Relaxed point defects in ZrEu4N4 (C2/m)

Each is one defect in a periodic cell, named by the atoms that it adds and removes. Nearby atoms may have rearranged, and its site needn't be the most stable one. Unless it was free, the lattice is the bulk crystal's, which may come from another functional.

One interstitial H atom (Eu16HN16Zr4, net moment 111 μB), relaxed in r2SCAN with the lattice free:
37
Lattice="5.8977 -5.2001 -0.0168 7.3897 -6.9338 7.5888 13.2871 -26.001 7.5727" pbc="T T T"
N 6.877 -8.669 2.025
Eu 5.457 -6.934 2.848
Eu 13.775 -20.806 4.624
Eu 7.875 -12.138 4.638
Eu 7.889 -8.66 4.623
N 12.355 -19.071 5.447
N 12.362 -15.613 5.456
N 6.471 -6.936 5.455
Eu 10.666 -20.803 6.099
Eu 10.676 -17.333 6.114
Eu 10.678 -13.871 6.099
Eu 10.681 -10.406 6.105
N 14.732 -24.27 6.878
N 14.726 -20.805 6.885
N 8.834 -12.134 6.892
N 8.83 -8.671 6.881
Zr 13.304 -22.532 7.53
Zr 13.307 -19.076 7.542
Zr 13.316 -15.598 7.519
N 17.787 -29.471 8.167
N 17.792 -26.003 8.18
N 11.89 -17.34 8.186
N 11.896 -13.869 8.176
Eu 15.956 -27.738 8.963
Eu 15.942 -24.268 8.956
Eu 15.944 -20.803 8.962
Eu 10.049 -12.14 8.964
N 20.165 -31.214 9.586
N 14.253 -22.537 9.623
N 14.26 -19.061 9.605
Eu 18.734 -29.464 10.432
Eu 18.733 -26.014 10.438
Eu 12.85 -17.335 10.44
H 17.006 -27.737 11.325
Eu 21.175 -31.211 12.202
N 19.745 -29.461 13.047
Zr 20.708 -32.943 15.121
